Relaxed structures from a DFT study of these cases:
- bis(cyclopentadienyl)dimethylhafnium adsorbed on a full inhibitor layer of acetic acid (bound by AcOH + NH2* → C2H3O2* + NH3; 4.3 per nm²) on amorphous Si3N4 with 4.3 NH2 and 4.3 NH per nm²
- the reaction N-H* + HfCp2Me2 → N-Hf(C5H5)2Me* + CH4 (HfCp2Me2 = bis(cyclopentadienyl)dimethylhafnium) at a full inhibitor layer of acetic acid (bound by AcOH + NH2* → C2H3O2* + NH3; 4.3 per nm²) on amorphous Si3N4 with 4.3 NH2 and 4.3 NH per nm²
- the reaction [C2H3O2]* + HfCp2Me2 → Me* + [C2H3O2]Hf(C5H5)2Me (HfCp2Me2 = bis(cyclopentadienyl)dimethylhafnium) at a full inhibitor layer of acetic acid (bound by AcOH + NH2* → C2H3O2* + NH3; 4.3 per nm²) on amorphous Si3N4 with 4.3 NH2 and 4.3 NH per nm²
- bis(cyclopentadienyl)dimethylhafnium adsorbed on a full inhibitor layer of acetic acid (bound by AcOH + NH2* → C2H3O2* + NH3; 4.3 per nm²), less one molecule per cell, on amorphous Si3N4 with 4.3 NH2 and 4.3 NH per nm²
- the reaction N-H* + HfCp2Me2 → N-Hf(C5H5)2Me* + CH4 (HfCp2Me2 = bis(cyclopentadienyl)dimethylhafnium) at a full inhibitor layer of acetic acid (bound by AcOH + NH2* → C2H3O2* + NH3; 4.3 per nm²), less one molecule per cell, on amorphous Si3N4 with 4.3 NH2 and 4.3 NH per nm²
- the reaction [C2H3O2]* + HfCp2Me2 → Me* + [C2H3O2]Hf(C5H5)2Me (HfCp2Me2 = bis(cyclopentadienyl)dimethylhafnium) at a full inhibitor layer of acetic acid (bound by AcOH + NH2* → C2H3O2* + NH3; 4.3 per nm²), less one molecule per cell, on amorphous Si3N4 with 4.3 NH2 and 4.3 NH per nm²

They can include metastable forms and reference structures, such as a clean host or a free molecule. Learned potentials proposed many of the starting structures, and made any amorphous part.

A slab (C22H49HfN41O10Si31), relaxed in r2SCAN+rVV10 with the first 39 atoms held:
154
Lattice="10.7284 0 0 0.5929 10.8538 0 0 0 27.5" pbc="T T F"
H 2.188 4.547 6
H 5.754 2.33 6.18
H 10.494 4.261 6.169
H 3.997 7.335 6.398
H 6.981 8.052 6.417
H 3.483 2.948 6.589
H 6.258 10.457 6.727
H 5.228 4.859 6.786
Si 1.007 4.577 6.898
H 1.956 8.568 7.009
H 10.335 1.802 7.178
N 3.734 6.919 7.282
Si 5.192 1.868 7.478
N 3.711 2.662 7.536
N 8.811 6.255 7.483
H 2.967 10.382 7.474
N 5.474 0.144 7.553
H 8.732 0.884 7.605
H 11.187 8.916 7.608
N 0.959 6.191 7.706
Si 7.428 7.49 7.714
N 8.138 0.096 7.828
Si 4.791 5.75 7.882
Si 2.231 7.385 7.867
N 10.335 8.554 8.019
N 1.193 3.546 8.275
Si 10.277 6.88 8.401
N 3.258 10.443 8.433
Si 10.619 2.415 8.501
N 6.178 6.616 8.522
Si 6.697 0.455 8.707
N 6.376 2.136 8.839
Si 2.889 3.427 8.774
Si 9.291 9.658 8.783
Si 8.696 4.95 8.914
N 7.897 8.588 8.904
N 9.094 3.269 8.985
N 3.942 4.813 9.137
N 2.371 7.853 9.543
Si 2.26 0.793 9.617
N 0.538 1.147 9.578
Si 3.479 9.259 9.636
Si 7.49 3.039 9.838
N 9.798 5.961 9.79
N 7.271 4.747 9.884
N 3.08 2.264 9.989
N 4.975 8.628 10.002
Si 6.626 8.924 10.022
Si 6.414 6.202 10.214
N 7.105 10.529 10.342
N 9.647 10.516 10.308
Si 3.932 5.086 10.831
N 3.412 10.558 10.808
Si 10.521 0.258 10.904
Si 1.975 7.069 11.104
N 7.013 7.606 11.1
N 5.008 6.286 11.24
N 2.301 5.334 11.271
N 7.768 2.5 11.477
Si 10.038 5.746 11.453
Si 8.429 10.292 11.5
Si 3.665 2.452 11.602
N 4.661 3.793 11.64
Si 4.724 7.946 11.637
N 0.965 9.678 11.614
N 0.391 7.046 11.747
N 10.511 4.099 11.812
N 4.745 1.253 12.144
N 3.045 8.004 12.134
N 10.458 1.354 12.294
Si 9.419 2.76 12.266
Si 1.441 4.23 12.325
N 8.981 8.828 12.34
Si 4.365 10.709 12.263
Si 10.655 8.558 12.435
Si 6.435 1.704 12.494
N 8.725 6.011 12.514
Si 7.946 7.493 12.502
N 2.215 2.694 12.55
H 4.897 4.104 12.581
N 5.212 9.277 12.646
Si 2.143 9.362 12.848
N 7.293 0.285 12.855
Si 1.273 1.392 13.207
H 8.524 5.355 13.26
H 6 9.359 13.27
N 2.924 10.848 13.305
H 7.781 0.23 13.743
O 9.048 3.206 13.826
O 1.317 4.95 13.85
O 6.252 2.663 13.862
O 7.04 7.658 13.898
N 0.869 8.808 13.874
O 3.528 5.173 14.163
C 2.389 5.344 14.55
O 0.831 1.804 14.742
C 6.552 6.724 14.749
H 0.91 8.197 14.676
O 6.938 5.582 14.754
C 5.627 2.127 14.945
O 5.295 0.962 14.981
C 8.921 2.649 15.041
H 4.791 7.858 15.108
O 8.588 1.5 15.217
H 8.364 9.358 15.5
H 4.753 3.911 15.652
C 5.538 7.302 15.679
C 2.04 6.013 15.84
H 3.101 0.427 15.915
C 1.589 1.892 15.877
H 0.97 6.18 15.934
H 2.579 6.958 15.918
C 5.393 3.113 16.035
H 10.26 3.956 16.018
H 8.581 4.504 15.995
C 9.222 3.631 16.124
H 2.074 10.619 16.147
C 9.085 8.995 16.217
H 6.332 3.586 16.32
H 5.075 6.511 16.26
H 6.039 8.011 16.344
C 2.133 0.6 16.396
O 1.75 2.961 16.405
H 8.572 6.831 16.427
H 2.369 5.368 16.657
C 9.203 7.667 16.688
H 10.258 10.822 16.667
C 10.092 9.771 16.845
H 6.219 10.275 16.78
H 4.932 2.617 16.884
H 9.07 3.183 17.103
H 7.567 1.116 17.416
H 2.291 0.687 17.47
C 10.275 7.624 17.611
C 10.833 8.918 17.694
C 6.587 10.443 17.78
C 7.01 0.518 18.123
H 10.584 6.761 18.181
H 0.924 9.212 18.331
H 6.704 6.834 18.446
Hf 8.499 9.1 18.645
C 6.115 9.853 18.976
H 5.349 9.098 19.054
H 8.198 6.361 19.24
C 7.466 7.172 19.158
C 7.17 0.488 19.526
H 7.885 1.059 20.099
H 6.966 7.265 20.128
C 6.848 10.4 20.051
C 9.776 9.209 20.483
H 10.445 10.076 20.516
H 10.411 8.319 20.559
H 6.748 10.128 21.091
H 9.157 9.255 21.384

A slab (C22H49HfN41O10Si31), relaxed in r2SCAN+rVV10 with the first 39 atoms held:
154
Lattice="10.7284 0 0 0.5929 10.8538 0 0 0 27.5" pbc="T T F"
H 2.188 4.547 6
H 5.754 2.33 6.18
H 10.494 4.261 6.169
H 3.997 7.335 6.398
H 6.981 8.052 6.417
H 3.483 2.948 6.589
H 6.258 10.457 6.727
H 5.228 4.859 6.786
Si 1.007 4.577 6.898
H 1.956 8.568 7.009
H 10.335 1.802 7.178
N 3.734 6.919 7.282
Si 5.192 1.868 7.478
N 3.711 2.662 7.536
N 8.811 6.255 7.483
H 2.967 10.382 7.474
N 5.474 0.144 7.553
H 8.732 0.884 7.605
H 11.187 8.916 7.608
N 0.959 6.191 7.706
Si 7.428 7.49 7.714
N 8.138 0.096 7.828
Si 4.791 5.75 7.882
Si 2.231 7.385 7.867
N 10.335 8.554 8.019
N 1.193 3.546 8.275
Si 10.277 6.88 8.401
N 3.258 10.443 8.433
Si 10.619 2.415 8.501
N 6.178 6.616 8.522
Si 6.697 0.455 8.707
N 6.376 2.136 8.839
Si 2.889 3.427 8.774
Si 9.291 9.658 8.783
Si 8.696 4.95 8.914
N 7.897 8.588 8.904
N 9.094 3.269 8.985
N 3.942 4.813 9.137
N 2.371 7.853 9.543
Si 2.261 0.793 9.619
N 0.538 1.148 9.581
Si 3.483 9.259 9.633
Si 7.493 3.038 9.837
N 9.796 5.961 9.789
N 7.27 4.745 9.881
N 3.081 2.264 9.991
N 4.976 8.626 10.005
Si 6.63 8.921 10.028
Si 6.419 6.201 10.213
N 7.104 10.529 10.342
N 9.646 10.513 10.312
Si 3.934 5.085 10.832
N 3.418 10.556 10.806
Si 10.518 0.262 10.908
Si 1.971 7.061 11.101
N 7.033 7.595 11.086
N 5.012 6.285 11.242
N 2.302 5.329 11.278
N 7.772 2.505 11.476
Si 10.029 5.744 11.452
Si 8.426 10.294 11.505
Si 3.664 2.453 11.608
N 4.661 3.793 11.64
Si 4.714 7.943 11.631
N 0.962 9.682 11.621
N 0.388 7.043 11.742
N 10.505 4.095 11.803
N 3.039 7.991 12.14
N 4.745 1.26 12.163
N 10.463 1.352 12.304
Si 9.419 2.759 12.274
Si 1.431 4.224 12.322
Si 4.376 10.707 12.257
Si 10.651 8.553 12.426
N 8.978 8.831 12.352
Si 6.441 1.713 12.496
N 8.722 6.012 12.52
Si 7.937 7.494 12.506
N 2.212 2.692 12.553
H 4.903 4.099 12.581
N 5.242 9.281 12.607
Si 2.144 9.356 12.843
N 7.307 0.302 12.853
Si 1.281 1.385 13.217
H 8.556 5.373 13.291
N 2.931 10.837 13.3
H 5.856 9.266 13.407
H 7.783 0.237 13.745
O 6.271 2.697 13.85
O 9.067 3.208 13.835
O 1.272 4.942 13.85
O 7.002 7.642 13.877
N 0.872 8.78 13.876
O 3.475 5.049 14.227
C 2.337 5.265 14.59
H 0.979 8.07 14.587
O 0.866 1.786 14.763
C 6.547 6.711 14.755
H 4.541 7.348 14.785
O 7.074 5.633 14.877
O 5.434 0.981 15.034
C 5.712 2.158 14.966
C 8.918 2.641 15.049
O 8.611 1.483 15.211
C 5.352 7.192 15.501
H 4.72 3.866 15.69
H 8.016 10.018 15.665
H 3.393 0.711 15.83
C 1.661 1.921 15.871
H 8.757 4.585 15.902
C 1.99 5.934 15.885
H 2.417 6.94 15.896
C 5.47 3.154 16.044
H 0.914 5.974 16.038
H 5.575 8.149 15.976
H 10.613 10.237 16.018
H 2.494 10.648 16.041
C 9.188 3.616 16.146
H 6.371 3.736 16.234
H 10.274 3.728 16.222
H 5.051 6.453 16.237
C 2.413 0.712 16.316
O 1.693 2.983 16.44
H 9.008 7.629 16.42
C 7.723 9.446 16.532
H 2.447 5.373 16.7
H 5.125 2.65 16.942
C 8.242 8.19 16.934
H 8.795 3.243 17.089
C 10.838 10.212 17.074
H 2.554 0.772 17.393
H 6.152 10.732 17.423
H 0.497 8.049 17.481
C 6.73 9.823 17.467
H 10.055 1.491 17.661
C 11.167 9.064 17.842
C 10.281 0.474 17.938
H 7.372 1.628 18.114
C 7.59 7.808 18.127
C 6.657 8.819 18.456
Hf 8.953 9.882 18.639
H 7.784 6.915 18.702
C 7.52 1.068 19.046
C 10.621 0.021 19.232
C 0.673 9.478 19.174
H 6.021 8.831 19.328
H 6.54 0.998 19.533
H 8.172 1.667 19.689
H 0.913 8.835 20.006
H 10.683 0.631 20.121
C 8.837 9.08 20.728
H 9.187 8.048 20.838
H 7.805 9.101 21.092
H 9.441 9.69 21.409

A slab (C22H49HfN41O10Si31), relaxed in r2SCAN+rVV10 with the first 39 atoms held:
154
Lattice="10.7284 0 0 0.5929 10.8538 0 0 0 27.5" pbc="T T F"
H 2.188 4.547 6
H 5.754 2.33 6.18
H 10.494 4.261 6.169
H 3.997 7.335 6.398
H 6.981 8.052 6.417
H 3.483 2.948 6.589
H 6.258 10.457 6.727
H 5.228 4.859 6.786
Si 1.007 4.577 6.898
H 1.956 8.568 7.009
H 10.335 1.802 7.178
N 3.734 6.919 7.282
Si 5.192 1.868 7.478
N 3.711 2.662 7.536
N 8.811 6.255 7.483
H 2.967 10.382 7.474
N 5.474 0.144 7.553
H 8.732 0.884 7.605
H 11.187 8.916 7.608
N 0.959 6.191 7.706
Si 7.428 7.49 7.714
N 8.138 0.096 7.828
Si 4.791 5.75 7.882
Si 2.231 7.385 7.867
N 10.335 8.554 8.019
N 1.193 3.546 8.275
Si 10.277 6.88 8.401
N 3.258 10.443 8.433
Si 10.619 2.415 8.501
N 6.178 6.616 8.522
Si 6.697 0.455 8.707
N 6.376 2.136 8.839
Si 2.889 3.427 8.774
Si 9.291 9.658 8.783
Si 8.696 4.95 8.914
N 7.897 8.588 8.904
N 9.094 3.269 8.985
N 3.942 4.813 9.137
N 2.371 7.853 9.543
Si 2.26 0.793 9.617
N 0.537 1.147 9.578
Si 3.479 9.259 9.636
Si 7.491 3.039 9.838
N 9.798 5.961 9.79
N 7.27 4.747 9.883
N 3.079 2.264 9.988
N 4.975 8.628 10.002
Si 6.626 8.924 10.022
Si 6.415 6.202 10.215
N 7.105 10.529 10.342
N 9.646 10.517 10.309
Si 3.932 5.086 10.831
N 3.412 10.557 10.808
Si 10.52 0.258 10.904
Si 1.974 7.069 11.104
N 7.013 7.606 11.1
N 5.009 6.286 11.24
N 2.3 5.334 11.27
N 7.768 2.501 11.477
Si 10.037 5.747 11.454
Si 8.428 10.293 11.502
Si 3.665 2.452 11.6
N 4.661 3.793 11.638
Si 4.725 7.946 11.636
N 0.965 9.678 11.613
N 0.391 7.047 11.747
N 10.51 4.099 11.815
N 4.746 1.253 12.14
N 3.046 8.004 12.134
N 10.458 1.354 12.294
Si 9.418 2.76 12.268
Si 1.441 4.23 12.325
N 8.98 8.829 12.341
Si 4.366 10.71 12.262
Si 10.654 8.559 12.435
Si 6.433 1.706 12.493
N 2.215 2.694 12.549
N 8.722 6.01 12.513
Si 7.946 7.493 12.502
H 4.896 4.103 12.579
N 5.215 9.279 12.643
Si 2.144 9.363 12.848
N 7.29 0.286 12.857
Si 1.274 1.392 13.207
H 8.538 5.363 13.271
H 5.992 9.353 13.28
N 2.925 10.848 13.304
H 7.786 0.241 13.742
O 9.049 3.2 13.83
O 6.251 2.671 13.858
O 1.321 4.952 13.85
O 7.04 7.655 13.899
N 0.869 8.809 13.874
O 3.533 5.168 14.154
C 2.396 5.341 14.546
O 0.832 1.799 14.743
H 0.909 8.201 14.678
O 6.987 5.595 14.796
C 6.566 6.724 14.761
C 5.619 2.14 14.939
O 5.268 0.981 14.97
C 8.927 2.639 15.046
H 4.762 7.803 15.063
O 8.573 1.496 15.222
H 8.429 9.343 15.46
H 4.747 3.919 15.658
C 5.519 7.29 15.66
C 2.055 6.009 15.84
H 3.097 0.411 15.932
C 1.605 1.891 15.869
H 0.985 6.161 15.946
H 2.58 6.963 15.906
C 5.399 3.125 16.032
H 10.276 3.969 15.985
H 8.583 4.467 16.046
C 9.255 3.612 16.13
C 9.135 8.995 16.199
H 2.06 10.622 16.159
H 6.339 3.605 16.303
H 5.074 6.498 16.254
H 8.704 6.81 16.343
H 5.986 8.032 16.312
C 2.128 0.598 16.404
O 1.794 2.966 16.376
C 9.29 7.663 16.648
H 9.62 0.005 16.729
H 2.406 5.373 16.654
H 6.285 10.266 16.657
H 4.95 2.628 16.888
C 10.085 9.798 16.88
H 9.156 3.144 17.107
H 2.281 0.692 17.477
H 7.525 1.114 17.544
C 10.326 7.645 17.612
C 10.826 8.959 17.742
C 6.574 10.376 17.69
C 6.942 0.452 18.167
H 10.648 6.784 18.178
H 6.805 6.677 18.256
H 0.881 9.272 18.416
Hf 8.459 9.03 18.608
H 5.291 8.916 18.78
C 6.036 9.697 18.807
C 7.479 7.054 19.033
H 8.25 6.288 19.172
C 6.997 0.336 19.573
H 6.895 7.107 19.958
C 6.67 10.191 19.967
H 7.647 0.889 20.234
C 9.661 9.133 20.499
H 10.322 8.264 20.582
H 10.297 10.022 20.577
H 6.506 9.845 20.975
H 9.007 9.14 21.377

A slab (C10H33N41O10Si31), relaxed in r2SCAN+rVV10 with the first 39 atoms held:
125
Lattice="10.7284 0 0 0.5929 10.8538 0 0 0 25" pbc="T T F"
H 2.188 4.547 6
H 5.754 2.33 6.18
H 10.494 4.261 6.169
H 3.997 7.335 6.398
H 6.981 8.052 6.418
H 3.483 2.948 6.589
H 6.258 10.457 6.727
H 5.228 4.859 6.786
Si 1.007 4.577 6.898
H 1.956 8.568 7.009
H 10.335 1.802 7.179
N 3.734 6.919 7.282
Si 5.192 1.868 7.478
N 3.711 2.662 7.536
N 8.811 6.255 7.483
H 2.967 10.382 7.474
N 5.474 0.144 7.553
H 8.732 0.884 7.606
H 11.187 8.916 7.608
N 0.959 6.191 7.706
Si 7.428 7.49 7.714
N 8.138 0.096 7.828
Si 4.791 5.75 7.882
Si 2.231 7.385 7.867
N 10.335 8.554 8.019
N 1.193 3.546 8.275
Si 10.277 6.88 8.401
N 3.258 10.443 8.433
Si 10.619 2.415 8.501
N 6.178 6.616 8.522
Si 6.697 0.455 8.707
N 6.376 2.136 8.839
Si 2.889 3.427 8.774
Si 9.291 9.658 8.783
Si 8.696 4.95 8.914
N 7.897 8.588 8.904
N 9.094 3.269 8.985
N 3.942 4.813 9.137
N 2.371 7.853 9.543
Si 2.262 0.793 9.617
N 0.539 1.147 9.575
Si 3.481 9.259 9.636
Si 7.491 3.038 9.842
N 9.795 5.963 9.791
N 7.271 4.746 9.884
N 3.081 2.264 9.989
N 4.976 8.627 10.002
Si 6.627 8.924 10.023
Si 6.415 6.202 10.215
N 7.103 10.531 10.34
N 9.645 10.522 10.307
Si 3.934 5.085 10.831
N 3.413 10.557 10.809
Si 10.519 0.265 10.901
Si 1.977 7.065 11.101
N 7.015 7.605 11.1
N 5.009 6.285 11.24
N 2.302 5.331 11.273
N 7.769 2.501 11.483
Si 10.034 5.746 11.454
Si 8.426 10.297 11.501
Si 3.668 2.453 11.602
N 4.663 3.793 11.638
Si 4.726 7.945 11.636
N 0.966 9.686 11.614
N 0.393 7.043 11.744
N 10.508 4.102 11.822
N 3.046 8.001 12.132
N 4.746 1.256 12.153
N 10.464 1.358 12.291
Si 9.417 2.761 12.28
Si 1.44 4.231 12.328
N 8.989 8.831 12.328
Si 4.37 10.71 12.263
Si 10.659 8.558 12.421
Si 6.436 1.705 12.504
N 2.219 2.699 12.549
N 8.716 6.008 12.516
Si 7.951 7.499 12.501
H 4.902 4.101 12.579
N 5.218 9.278 12.638
Si 2.147 9.361 12.84
N 7.285 0.281 12.858
Si 1.279 1.393 13.201
H 8.598 5.4 13.32
H 5.972 9.336 13.304
N 2.925 10.846 13.304
H 7.766 0.216 13.751
O 6.262 2.678 13.861
O 9.065 3.177 13.851
O 1.312 4.95 13.858
O 7.049 7.68 13.892
N 0.877 8.784 13.871
O 3.517 5.207 14.186
C 2.373 5.346 14.568
H 0.978 8.075 14.583
O 0.852 1.8 14.739
C 6.715 6.835 14.892
O 5.277 1.023 15.038
C 5.638 2.175 14.966
C 8.962 2.549 15.046
O 7.25 5.767 15.052
H 4.736 7.519 15.109
O 8.634 1.395 15.167
H 4.713 3.933 15.662
C 5.623 7.403 15.737
H 2.91 0.183 15.942
C 1.623 1.836 15.865
C 2.012 5.979 15.878
C 5.443 3.204 16.024
H 0.94 6.138 15.974
H 2.555 6.918 15.989
H 10.331 3.784 16.072
H 8.67 4.364 16.106
H 5.907 8.398 16.086
C 9.29 3.471 16.173
H 6.366 3.755 16.195
H 1.808 10.616 16.208
O 1.935 2.893 16.349
C 1.984 0.501 16.428
H 5.404 6.742 16.57
H 2.338 5.306 16.672
H 5.077 2.732 16.931
H 9.143 2.963 17.123
H 2.162 0.596 17.497

A slab (C10H33N41O10Si31), relaxed in r2SCAN+rVV10 with the first 39 atoms held:
125
Lattice="10.7284 0 0 0.5929 10.8538 0 0 0 25" pbc="T T F"
H 2.188 4.547 6
H 5.754 2.33 6.18
H 10.494 4.261 6.169
H 3.997 7.335 6.398
H 6.981 8.052 6.418
H 3.483 2.948 6.589
H 6.258 10.457 6.727
H 5.228 4.859 6.786
Si 1.007 4.577 6.898
H 1.956 8.568 7.009
H 10.335 1.802 7.179
N 3.734 6.919 7.282
Si 5.192 1.868 7.478
N 3.711 2.662 7.536
N 8.811 6.255 7.483
H 2.967 10.382 7.474
N 5.474 0.144 7.553
H 8.732 0.884 7.606
H 11.187 8.916 7.608
N 0.959 6.191 7.706
Si 7.428 7.49 7.714
N 8.138 0.096 7.828
Si 4.791 5.75 7.882
Si 2.231 7.385 7.867
N 10.335 8.554 8.019
N 1.193 3.546 8.275
Si 10.277 6.88 8.401
N 3.258 10.443 8.433
Si 10.619 2.415 8.501
N 6.178 6.616 8.522
Si 6.697 0.455 8.707
N 6.376 2.136 8.839
Si 2.889 3.427 8.774
Si 9.291 9.658 8.783
Si 8.696 4.95 8.914
N 7.897 8.588 8.904
N 9.094 3.269 8.985
N 3.942 4.813 9.137
N 2.371 7.853 9.543
Si 2.265 0.795 9.617
N 0.545 1.146 9.568
Si 3.479 9.262 9.64
Si 7.489 3.037 9.84
N 9.788 5.969 9.79
N 7.271 4.748 9.887
N 3.08 2.268 9.993
N 4.978 8.629 9.997
Si 6.628 8.93 10.021
Si 6.417 6.205 10.217
N 7.111 10.533 10.34
N 9.657 10.525 10.295
Si 3.94 5.081 10.828
N 3.415 10.562 10.811
Si 10.531 0.258 10.895
Si 1.987 7.069 11.108
N 6.995 7.617 11.117
N 5.011 6.281 11.248
N 2.322 5.332 11.308
N 7.76 2.491 11.477
Si 10.036 5.746 11.451
Si 8.447 10.293 11.489
Si 3.669 2.446 11.607
N 4.673 3.782 11.622
Si 4.743 7.953 11.635
N 0.977 9.684 11.616
N 0.401 7.038 11.736
N 10.505 4.095 11.788
N 3.059 8.004 12.137
N 4.745 1.249 12.161
N 10.465 1.36 12.271
Si 9.417 2.757 12.258
Si 1.424 4.23 12.339
N 9.007 8.824 12.296
Si 4.359 10.708 12.28
Si 10.674 8.552 12.424
Si 6.441 1.682 12.507
H 5.049 4.059 12.522
N 8.718 6.014 12.515
Si 7.963 7.51 12.502
N 2.219 2.703 12.557
N 5.211 9.277 12.661
N 7.308 0.268 12.851
Si 2.142 9.358 12.863
Si 1.271 1.396 13.2
H 6.038 9.395 13.227
H 8.57 5.377 13.289
N 2.919 10.85 13.317
H 7.745 0.159 13.76
O 9.056 3.203 13.816
O 1.231 4.938 13.842
H 3.945 5.724 13.818
O 6.269 2.635 13.881
O 7.132 7.773 13.923
N 0.877 8.766 13.875
H 3.625 4.087 14.446
C 3.507 5.152 14.642
H 0.98 8.05 14.586
O 0.747 1.718 14.727
C 2.057 5.506 14.743
O 6.855 5.759 14.867
C 6.642 6.948 14.868
O 5.42 0.873 15.01
C 5.772 2.026 15.008
C 8.941 2.651 15.044
O 8.602 1.51 15.234
H 4.87 7.973 15.378
H 4.014 5.42 15.563
O 1.606 6.265 15.567
C 1.501 1.753 15.863
H 10.227 4.1 15.929
C 5.809 7.689 15.863
O 2.449 2.482 15.978
H 6.035 3.936 15.965
H 8.515 4.46 16.045
C 9.247 3.652 16.109
C 5.741 2.918 16.203
H 6.298 8.618 16.155
H 1.748 10.646 16.526
H 4.736 2.885 16.624
H 5.596 7.064 16.726
C 0.978 0.808 16.89
H 6.425 2.494 16.941
H 10.624 0.914 16.976
H 9.204 3.187 17.09
H 1.476 0.957 17.844

A slab (C22H49HfN41O10Si31), relaxed in r2SCAN+rVV10 with the first 39 atoms held:
154
Lattice="10.7284 0 0 0.5929 10.8538 0 0 0 27.5" pbc="T T F"
H 2.188 4.547 6
H 5.754 2.33 6.18
H 10.494 4.261 6.169
H 3.997 7.335 6.398
H 6.981 8.052 6.417
H 3.483 2.948 6.589
H 6.258 10.457 6.727
H 5.228 4.859 6.786
Si 1.007 4.577 6.898
H 1.956 8.568 7.009
H 10.335 1.802 7.178
N 3.734 6.919 7.282
Si 5.192 1.868 7.478
N 3.711 2.662 7.536
N 8.811 6.255 7.483
H 2.967 10.382 7.474
N 5.474 0.144 7.553
H 8.732 0.884 7.605
H 11.187 8.916 7.608
N 0.959 6.191 7.706
Si 7.428 7.49 7.714
N 8.138 0.096 7.828
Si 4.791 5.75 7.882
Si 2.231 7.385 7.867
N 10.335 8.554 8.019
N 1.193 3.546 8.275
Si 10.277 6.88 8.401
N 3.258 10.443 8.433
Si 10.619 2.415 8.501
N 6.178 6.616 8.522
Si 6.697 0.455 8.707
N 6.376 2.136 8.839
Si 2.889 3.427 8.774
Si 9.291 9.658 8.783
Si 8.696 4.95 8.914
N 7.897 8.588 8.904
N 9.094 3.269 8.985
N 3.942 4.813 9.137
N 2.371 7.853 9.543
Si 2.246 0.792 9.615
N 0.527 1.135 9.593
Si 3.463 9.265 9.644
Si 7.488 3.038 9.84
N 9.807 5.973 9.782
N 7.27 4.749 9.883
N 3.083 2.257 9.979
N 4.964 8.644 10.007
Si 6.613 8.942 10.006
Si 6.42 6.213 10.216
N 7.125 10.532 10.34
N 9.678 10.459 10.318
Si 3.941 5.093 10.819
N 3.379 10.562 10.816
Si 10.54 0.208 10.944
Si 1.966 7.094 11.136
N 6.983 7.645 11.106
N 5.014 6.289 11.247
N 2.321 5.348 11.282
Si 10.036 5.751 11.44
N 7.764 2.483 11.48
Si 8.461 10.223 11.499
Si 3.682 2.439 11.582
N 4.683 3.778 11.589
Si 4.731 7.959 11.647
N 10.515 4.095 11.744
N 0.947 9.653 11.749
N 0.393 7.024 11.826
N 4.732 1.234 12.167
Si 9.43 2.77 12.242
N 3.05 8.012 12.166
N 10.463 1.36 12.3
Si 1.431 4.225 12.277
Si 4.326 10.695 12.275
N 8.646 5.959 12.405
N 9.01 8.778 12.393
Si 6.445 1.641 12.485
N 2.228 2.7 12.52
H 5.124 4.058 12.457
Si 7.937 7.474 12.485
Si 10.686 8.515 12.632
N 5.189 9.276 12.69
N 7.289 0.216 12.826
Si 2.109 9.328 13.003
H 8.347 5.242 13.052
Si 1.276 1.415 13.2
H 6.051 9.433 13.194
N 2.311 0.01 13.327
H 3.748 5.819 13.65
H 7.731 0.139 13.733
O 9.13 3.319 13.794
O 1.299 4.845 13.823
O 6.287 2.568 13.887
O 7.097 7.639 13.922
N 0.92 8.693 14.103
H 4.049 4.153 14.156
C 3.626 5.109 14.467
O 6.645 5.521 14.506
H 9.648 5.69 14.541
O 0.819 1.854 14.74
H 3.385 2.089 14.771
C 2.19 4.894 14.818
C 6.729 6.692 14.803
H 3.49 7.651 14.838
H 9.538 7.435 14.859
O 5.621 0.752 15.05
O 8.548 1.52 14.981
C 5.954 1.913 15.039
C 8.946 2.658 14.954
H 4.175 5.434 15.345
C 9.742 6.462 15.29
H 3.375 10.26 15.335
H 8.947 9.488 15.409
H 10.763 6.387 15.664
H 10.237 0.48 15.81
C 3.019 2.034 15.792
C 3.339 8.092 15.81
C 1.538 1.967 15.896
H 6.09 3.82 16.027
O 1.816 4.744 15.957
H 10.208 3.969 16.067
H 9.069 6.282 16.12
C 6.46 7.277 16.143
H 5.609 7.957 16.077
C 3.266 9.485 16.072
C 9.239 3.481 16.158
H 8.476 4.256 16.233
H 3.461 1.16 16.265
C 6.067 2.76 16.265
C 9.51 9.629 16.32
H 3.32 2.913 16.354
H 7.307 7.888 16.44
Hf 1.003 8.543 16.469
C 10.515 10.607 16.526
H 6.998 2.475 16.754
O 0.967 2.023 16.949
H 6.255 6.501 16.878
H 5.268 2.514 16.957
H 9.229 2.847 17.04
C 3.187 7.41 17.033
H 3.152 6.342 17.171
C 9.394 8.884 17.508
C 3.078 9.654 17.457
H 1.098 5.832 17.625
H 8.758 8.035 17.689
C 0.564 6.744 17.881
C 10.975 10.483 17.856
H 10.238 6.482 17.973
C 3.011 8.378 18.049
H 2.999 10.6 17.968
H 0.376 0.273 18.323
C 10.305 9.403 18.452
H 0.892 7.033 18.884
H 2.837 8.17 19.092
H 10.462 9.02 19.448
